Relaxed structures: P-3m1 PdTe2(0001) on R-3m CaCN2(01-12)

8 cells of PdTe2(0001) on 6 of CaCN2(01-12), with [1-100] along [2-1-10]; the film is strained by +4.4% and −0.5% in the plane and −2.2% along its normal. The learned potential PET-MAD placed the film on the substrate, for up to three pairs of terminations. DFT then relaxed up to 6 Å on each side of the interface, with the rest of the substrate held and the rest of the film rigid, and the same atoms of each slab alone.

The interface (42 C, 42 Ca, 84 N, 24 Pd and 48 Te atoms), relaxed in r2SCAN+rVV10:
240
Lattice="7.3338 0 0 0 16.1367 0 0 0 48" pbc="T T F"
N 1.835 1.681 7.141
N 5.502 1.681 7.141
N 1.835 7.06 7.141
N 5.502 7.06 7.141
N 1.835 12.439 7.141
N 5.502 12.439 7.141
C 1.836 0.521 7.505
C 5.503 0.521 7.505
C 1.836 5.9 7.505
C 5.503 5.9 7.505
C 1.836 11.279 7.505
C 5.503 11.279 7.505
Ca 0.003 3.148 7.583
Ca 3.67 3.148 7.583
Ca 0.003 8.527 7.583
Ca 3.67 8.527 7.583
Ca 0.003 13.906 7.583
Ca 3.67 13.906 7.583
N 1.837 4.724 7.896
N 5.503 4.724 7.896
N 1.837 10.103 7.896
N 5.503 10.103 7.896
N 1.837 15.482 7.896
N 5.503 15.482 7.896
N 0 2.966 9.983
N 3.667 2.966 9.983
N 0 8.344 9.983
N 3.667 8.344 9.983
N 0 13.723 9.983
N 3.667 13.723 9.983
C 0 1.831 10.443
C 3.667 1.831 10.443
Ca 1.835 4.524 10.402
Ca 5.502 4.524 10.402
C 0 7.21 10.443
C 3.667 7.21 10.443
Ca 1.835 9.903 10.402
Ca 5.502 9.903 10.402
C 0 12.588 10.443
C 3.667 12.588 10.443
Ca 1.835 15.282 10.402
Ca 5.502 15.282 10.402
N 0.001 0.696 10.905
N 3.667 0.696 10.905
N 0.001 6.075 10.905
N 3.667 6.075 10.905
N 0.001 11.454 10.905
N 3.667 11.454 10.905
N 1.833 4.2 12.863
N 5.5 4.2 12.863
N 1.833 9.579 12.863
N 5.5 9.579 12.863
N 1.833 14.957 12.863
N 5.5 14.957 12.863
Ca 0 0.379 13.347
Ca 3.667 0.379 13.347
C 1.833 3.069 13.347
C 5.5 3.069 13.347
Ca 0 5.758 13.347
Ca 3.667 5.758 13.347
C 1.833 8.448 13.347
C 5.5 8.448 13.347
Ca 0 11.137 13.347
Ca 3.667 11.137 13.347
C 1.833 13.826 13.347
C 5.5 13.826 13.347
N 1.833 1.938 13.831
N 5.5 1.938 13.831
N 1.833 7.317 13.831
N 5.5 7.317 13.831
N 1.833 12.696 13.831
N 5.5 12.696 13.831
N 0 0.071 15.782
N 3.667 0.071 15.782
N 0 5.449 15.782
N 3.667 5.449 15.782
N 0 10.828 15.782
N 3.667 10.828 15.782
Ca 1.833 1.629 16.266
Ca 5.5 1.629 16.266
C 0 4.319 16.266
C 3.667 4.319 16.266
Ca 1.833 7.008 16.266
Ca 5.5 7.008 16.266
C 0 9.697 16.266
C 3.667 9.697 16.266
Ca 1.833 12.387 16.266
Ca 5.5 12.387 16.266
C 0 15.076 16.266
C 3.667 15.076 16.266
N 0 3.188 16.75
N 3.667 3.188 16.75
N 0 8.567 16.75
N 3.667 8.567 16.75
N 0 13.946 16.75
N 3.667 13.946 16.75
N 1.833 1.321 18.701
N 5.5 1.321 18.701
N 1.833 6.699 18.701
N 5.5 6.699 18.701
N 1.833 12.078 18.701
N 5.5 12.078 18.701
C 1.833 0.19 19.185
C 5.5 0.19 19.185
Ca 0 2.879 19.185
Ca 3.667 2.879 19.185
C 1.833 5.569 19.185
C 5.5 5.569 19.185
Ca 0 8.258 19.185
Ca 3.667 8.258 19.185
C 1.833 10.947 19.185
C 5.5 10.947 19.185
Ca 0 13.637 19.185
Ca 3.667 13.637 19.185
N 1.833 4.438 19.67
N 5.5 4.438 19.67
N 1.833 9.817 19.67
N 5.5 9.817 19.67
N 1.833 15.195 19.67
N 5.5 15.195 19.67
N 0 2.577 21.619
N 3.666 2.564 21.627
N 7.332 7.94 21.627
N 3.668 7.957 21.619
N 3.663 13.326 21.624
N 7.333 13.33 21.623
C 3.666 1.428 22.092
C 7.331 1.434 22.065
Ca 1.831 4.122 22.107
Ca 5.502 4.119 22.11
C 3.668 6.813 22.063
C 7.332 6.805 22.095
Ca 1.832 9.496 22.107
Ca 5.502 9.498 22.11
C 0.001 12.189 22.075
C 3.664 12.187 22.08
Ca 1.834 14.878 22.111
Ca 5.495 14.877 22.106
N 7.328 0.292 22.512
N 3.668 5.671 22.51
N 0.002 11.049 22.53
N 3.664 11.048 22.537
N 3.667 0.292 22.558
N 7.333 5.67 22.563
N 1.846 3.925 24.582
N 5.486 3.903 24.587
N 1.829 9.295 24.58
N 5.505 9.29 24.593
N 1.818 14.665 24.594
N 5.504 14.686 24.577
Ca 7.326 0.114 24.915
C 1.842 2.739 24.926
Ca 3.664 5.491 24.909
Ca 0 10.853 24.932
C 5.504 13.502 24.931
Ca 3.663 0.074 24.972
C 5.482 2.734 24.983
Ca 0.002 5.451 24.983
C 1.826 8.12 24.96
C 5.505 8.108 24.952
Ca 3.668 10.852 24.951
C 1.822 13.489 24.972
N 1.837 1.567 25.26
N 5.51 6.94 25.303
N 1.819 6.957 25.331
N 1.834 12.326 25.339
N 5.499 12.333 25.275
N 5.482 1.575 25.371
Te 7.26 3.767 28.132
Te 3.593 13.858 28.134
Te 3.586 1.727 28.162
Te 3.588 5.749 28.193
Te 7.258 7.796 28.154
Te 3.595 9.8 28.157
Te 7.252 11.799 28.18
Te 7.263 15.838 28.182
Pd 1.208 1.736 29.464
Pd 4.874 3.742 29.475
Pd 1.194 5.77 29.474
Pd 4.879 7.782 29.467
Pd 1.203 9.797 29.489
Pd 4.867 11.823 29.467
Pd 1.213 13.828 29.468
Pd 4.865 15.853 29.48
Te 6.134 1.734 30.809
Te 2.476 3.745 30.777
Te 6.143 5.77 30.779
Te 2.465 7.777 30.816
Te 6.147 9.8 30.763
Te 2.476 11.825 30.797
Te 6.138 13.829 30.8
Te 2.48 15.854 30.762
Te 3.708 1.73 33.209
Te 0.041 3.747 33.209
Te 3.708 5.764 33.209
Te 0.041 7.781 33.209
Te 3.708 9.798 33.209
Te 0.041 11.815 33.209
Te 3.708 13.832 33.209
Te 0.041 15.85 33.209
Pd 1.303 1.732 34.535
Pd 4.97 3.749 34.535
Pd 1.303 5.766 34.535
Pd 4.97 7.783 34.535
Pd 1.303 9.8 34.535
Pd 4.97 11.817 34.535
Pd 1.303 13.835 34.535
Pd 4.97 15.852 34.535
Te 6.234 1.733 35.861
Te 2.567 3.75 35.861
Te 6.234 5.768 35.861
Te 2.567 7.785 35.861
Te 6.234 9.802 35.861
Te 2.567 11.819 35.861
Te 6.234 13.836 35.861
Te 2.567 15.853 35.861
Te 3.818 1.725 38.256
Te 0.152 3.742 38.256
Te 3.818 5.759 38.256
Te 0.152 7.776 38.256
Te 3.818 9.793 38.256
Te 0.152 11.81 38.256
Te 3.818 13.828 38.256
Te 0.152 15.845 38.256
Pd 1.416 1.726 39.564
Pd 5.083 3.744 39.564
Pd 1.416 5.761 39.564
Pd 5.083 7.778 39.564
Pd 1.416 9.795 39.564
Pd 5.083 11.812 39.564
Pd 1.416 13.829 39.564
Pd 5.083 15.846 39.564
Te 6.35 1.726 40.884
Te 2.683 3.743 40.884
Te 6.35 5.76 40.884
Te 2.683 7.777 40.884
Te 6.35 9.794 40.884
Te 2.683 11.812 40.884
Te 6.35 13.829 40.884
Te 2.683 15.846 40.884

The strained slab of P-3m1 PdTe2(0001) alone (24 Pd and 48 Te atoms), relaxed in r2SCAN+rVV10:
72
Lattice="7.3338 0 0 0 16.1367 0 0 0 25.92" pbc="T T F"
Te 3.605 1.732 6.615
Te 7.271 3.749 6.615
Te 3.604 5.766 6.615
Te 7.272 7.784 6.615
Te 3.605 9.801 6.614
Te 7.272 11.818 6.616
Te 3.605 13.835 6.614
Te 7.272 15.852 6.614
Pd 1.201 1.732 7.932
Pd 4.867 3.75 7.932
Pd 1.2 5.766 7.931
Pd 4.868 7.784 7.932
Pd 1.201 9.801 7.932
Pd 4.867 11.818 7.931
Pd 1.201 13.835 7.931
Pd 4.868 15.852 7.931
Te 6.126 1.733 9.236
Te 2.459 3.75 9.236
Te 6.126 5.767 9.236
Te 2.46 7.783 9.236
Te 6.126 9.801 9.236
Te 2.459 11.818 9.236
Te 6.127 13.835 9.235
Te 2.46 15.852 9.236
Te 3.735 1.731 11.631
Te 0.068 3.748 11.631
Te 3.735 5.765 11.631
Te 0.068 7.782 11.631
Te 3.735 9.799 11.631
Te 0.068 11.816 11.631
Te 3.735 13.834 11.631
Te 0.068 15.851 11.631
Pd 1.33 1.733 12.957
Pd 4.997 3.75 12.957
Pd 1.33 5.767 12.957
Pd 4.997 7.784 12.957
Pd 1.33 9.801 12.957
Pd 4.997 11.819 12.957
Pd 1.33 13.836 12.957
Pd 4.997 15.853 12.957
Te 6.262 1.734 14.283
Te 2.595 3.752 14.283
Te 6.262 5.769 14.283
Te 2.595 7.786 14.283
Te 6.262 9.803 14.283
Te 2.595 11.82 14.283
Te 6.262 13.837 14.283
Te 2.595 15.854 14.283
Te 3.846 1.726 16.678
Te 0.179 3.743 16.678
Te 3.846 5.76 16.678
Te 0.179 7.777 16.678
Te 3.846 9.794 16.678
Te 0.179 11.812 16.678
Te 3.846 13.829 16.678
Te 0.179 15.846 16.678
Pd 1.444 1.728 17.986
Pd 5.111 3.745 17.986
Pd 1.444 5.762 17.986
Pd 5.111 7.779 17.986
Pd 1.444 9.796 17.986
Pd 5.111 11.813 17.986
Pd 1.444 13.83 17.986
Pd 5.111 15.847 17.986
Te 6.378 1.727 19.306
Te 2.711 3.744 19.306
Te 6.378 5.761 19.306
Te 2.711 7.779 19.306
Te 6.378 9.796 19.306
Te 2.711 11.813 19.306
Te 6.378 13.83 19.306
Te 2.711 15.847 19.306
